Relaxed structures from a DFT study of gaseous Ru(CO)3(tBu-dad); name: tricarbonyl(1,4-di-tert-butyl-1,4-diazabutadiene)ruthenium

They can include metastable forms and fragments. An ion may have rearranged or come apart. Learned potentials proposed many of the starting structures.

The neutral form of Ru(CO)3(tBu-dad) (13 C, 20 H, 2 N, 3 O and 1 Ru atoms, singlet), relaxed in ωB97X-D3(BJ):
39
pbc="F F F"
Ru -0.241 -0.781 -0.958
C -1.809 -1.608 -1.63
O -2.72 -2.131 -2.091
C 0.049 0.373 -2.441
O 0.209 1.015 -3.375
C 0.64 -2.296 -1.679
O 1.129 -3.212 -2.168
C 3.652 0.268 1.116
C 2.751 -0.604 0.225
C 2.911 -2.062 0.68
C 3.223 -0.411 -1.222
N 1.305 -0.241 0.317
C 0.927 0.62 1.254
C -0.417 0.991 1.289
N -1.228 0.458 0.383
C -2.658 0.89 0.366
C -3.523 -0.288 0.837
C -3.029 1.328 -1.058
C -2.942 2.083 1.295
H 3.558 1.337 0.873
H 3.447 0.127 2.188
H 4.699 -0.024 0.946
H 2.572 -2.17 1.722
H 2.326 -2.753 0.062
H 3.969 -2.365 0.624
H 2.692 -1.059 -1.928
H 4.297 -0.642 -1.299
H 3.069 0.633 -1.536
H 1.631 1.05 1.964
H -0.765 1.712 2.027
H -3.241 -0.575 1.861
H -4.587 -0.004 0.835
H -3.404 -1.169 0.196
H -4.071 1.683 -1.081
H -2.374 2.15 -1.385
H -2.938 0.513 -1.785
H -2.326 2.958 1.039
H -3.997 2.371 1.181
H -2.787 1.835 2.356

The cation of Ru(CO)3(tBu-dad) (13 C, 20 H, 2 N, 3 O and 1 Ru atoms, charge +1, doublet), relaxed in ωB97X-D3(BJ):
39
pbc="F F F"
Ru -0.27 -0.892 -0.887
C -1.848 -1.675 -1.647
O -2.742 -2.161 -2.152
C 0.026 0.321 -2.366
O 0.191 1 -3.26
C 0.643 -2.362 -1.714
O 1.138 -3.23 -2.256
C 3.688 0.25 1.14
C 2.789 -0.602 0.236
C 2.891 -2.067 0.678
C 3.231 -0.401 -1.218
N 1.341 -0.211 0.326
C 0.97 0.659 1.193
C -0.434 1.048 1.229
N -1.241 0.506 0.393
C -2.685 0.919 0.377
C -3.507 -0.289 0.843
C -3.029 1.337 -1.058
C -2.971 2.101 1.31
H 3.637 1.32 0.887
H 3.461 0.116 2.209
H 4.727 -0.072 0.992
H 2.577 -2.177 1.727
H 2.276 -2.738 0.067
H 3.935 -2.402 0.596
H 2.681 -1.036 -1.922
H 4.297 -0.654 -1.312
H 3.103 0.65 -1.522
H 1.666 1.132 1.888
H -0.753 1.803 1.951
H -3.246 -0.558 1.878
H -4.577 -0.036 0.815
H -3.358 -1.173 0.212
H -4.075 1.671 -1.098
H -2.392 2.174 -1.383
H -2.92 0.516 -1.777
H -2.388 2.995 1.04
H -4.034 2.364 1.215
H -2.796 1.856 2.368

The anion of Ru(CO)3(tBu-dad) (13 C, 20 H, 2 N, 3 O and 1 Ru atoms, charge -1, doublet), relaxed in ωB97X-D3(BJ):
39
pbc="F F F"
Ru 0.204 -0.851 -1.076
C -0.608 -2.517 -0.734
O -1.163 -3.543 -0.688
C -0.141 0.163 -2.623
O -0.446 0.643 -3.644
C 1.581 -1.709 -1.96
O 2.434 -2.254 -2.531
C 3.138 0.775 2.186
C 2.721 0.008 0.918
C 3.08 -1.473 1.119
C 3.504 0.589 -0.271
N 1.291 0.093 0.607
C 0.463 0.807 1.364
C -0.895 0.861 1.038
N -1.365 0.176 -0.011
C -2.778 0.375 -0.38
C -3.218 -0.699 -1.381
C -2.939 1.763 -1.028
C -3.701 0.264 0.851
H 2.934 1.854 2.096
H 2.618 0.396 3.08
H 4.22 0.651 2.348
H 2.521 -1.883 1.975
H 2.807 -2.061 0.234
H 4.161 -1.597 1.308
H 3.24 0.066 -1.199
H 4.593 0.502 -0.11
H 3.248 1.652 -0.405
H 0.806 1.361 2.244
H -1.557 1.475 1.657
H -3.167 -1.7 -0.929
H -4.259 -0.51 -1.693
H -2.573 -0.704 -2.268
H -3.988 1.943 -1.323
H -2.634 2.557 -0.327
H -2.306 1.839 -1.923
H -3.562 1.093 1.562
H -4.757 0.276 0.533
H -3.507 -0.682 1.382

The neutral form of Ru(CO)2(tBu-dad) (12 C, 20 H, 2 N, 2 O and 1 Ru atoms, triplet), relaxed in ωB97X-D3(BJ):
37
pbc="F F F"
Ru 1.215 0.469 -0.387
C 2.925 -0.227 -0.717
O 3.995 -0.587 -0.935
C 1.978 2.12 -0.847
O 2.508 3.097 -1.14
C -0.175 -3.773 0.655
C 0.839 -2.702 0.221
C 1.353 -3.083 -1.175
C 1.978 -2.693 1.251
N 0.259 -1.339 0.151
C -1.021 -1.145 0.448
C -1.546 0.153 0.374
N -0.749 1.151 0.008
C -1.28 2.532 -0.08
C -2.769 2.636 0.284
C -1.116 3.023 -1.526
C -0.495 3.417 0.9
H -0.575 -3.58 1.662
H -1.015 -3.856 -0.051
H 0.332 -4.749 0.682
H 0.518 -3.096 -1.893
H 1.813 -4.083 -1.157
H 2.104 -2.373 -1.543
H 2.758 -1.965 0.993
H 2.45 -3.686 1.314
H 1.586 -2.43 2.246
H -1.676 -1.964 0.748
H -2.597 0.314 0.617
H -3.402 2.042 -0.393
H -2.964 2.32 1.321
H -3.083 3.687 0.194
H -1.696 2.383 -2.209
H -0.069 3.001 -1.851
H -1.48 4.058 -1.626
H 0.58 3.413 0.685
H -0.847 4.46 0.845
H -0.636 3.056 1.93

The cation of Ru(CO)2(tBu-dad) (12 C, 20 H, 2 N, 2 O and 1 Ru atoms, charge +1, doublet), relaxed in ωB97X-D3(BJ):
37
pbc="F F F"
Ru 1.373 -0.18 -0.139
C 2.547 -1.287 -1.135
O 3.297 -1.923 -1.709
C 2.962 0.562 0.582
O 3.946 0.97 0.982
C 1.024 3.18 1.198
C 0.202 2.111 1.927
C -1.073 2.754 2.482
C 0.978 1.464 3.081
N -0.077 1.025 0.932
C -1.276 0.723 0.63
C -1.516 -0.352 -0.354
N -0.518 -0.945 -0.875
C -0.725 -2.042 -1.875
C -0.08 -3.303 -1.289
C -0.049 -1.59 -3.174
C -2.205 -2.322 -2.154
H 1.959 2.784 0.784
H 0.442 3.623 0.375
H 1.286 3.983 1.902
H -1.671 3.243 1.698
H -0.782 3.533 3.199
H -1.703 2.033 3.026
H 0.364 0.702 3.583
H 1.24 2.234 3.821
H 1.911 0.992 2.749
H -2.143 1.226 1.068
H -2.551 -0.604 -0.602
H 0.988 -3.17 -1.075
H -0.585 -3.601 -0.357
H -0.174 -4.13 -2.008
H 1.02 -1.382 -3.043
H -0.532 -0.683 -3.568
H -0.142 -2.384 -3.93
H -2.722 -1.451 -2.585
H -2.269 -3.134 -2.892
H -2.745 -2.659 -1.255

The anion of Ru(CO)2(tBu-dad) (12 C, 20 H, 2 N, 2 O and 1 Ru atoms, charge -1, doublet), relaxed in ωB97X-D3(BJ):
37
pbc="F F F"
Ru 1.343 0.347 -0.283
C 2.656 -0.171 -1.423
O 3.524 -0.486 -2.147
C 2.581 1.529 0.319
O 3.401 2.283 0.688
C -0.046 3.266 1.417
C -0.329 1.908 2.078
C -1.67 2.015 2.826
C 0.76 1.569 3.109
N -0.304 0.874 1.029
C -1.38 0.134 0.795
C -1.338 -0.847 -0.213
N -0.225 -1.016 -0.913
C -0.163 -2.035 -1.975
C 0.952 -3.031 -1.618
C 0.151 -1.325 -3.301
C -1.467 -2.832 -2.161
H 0.901 3.241 0.864
H -0.847 3.507 0.7
H 0.004 4.068 2.175
H -2.498 2.279 2.149
H -1.594 2.808 3.587
H -1.928 1.078 3.344
H 0.532 0.605 3.591
H 0.82 2.35 3.887
H 1.74 1.476 2.625
H -2.31 0.255 1.359
H -2.238 -1.445 -0.388
H 1.907 -2.512 -1.47
H 0.703 -3.549 -0.677
H 1.075 -3.784 -2.415
H 1.072 -0.736 -3.22
H -0.668 -0.633 -3.557
H 0.265 -2.057 -4.12
H -2.31 -2.18 -2.441
H -1.327 -3.565 -2.971
H -1.743 -3.387 -1.25
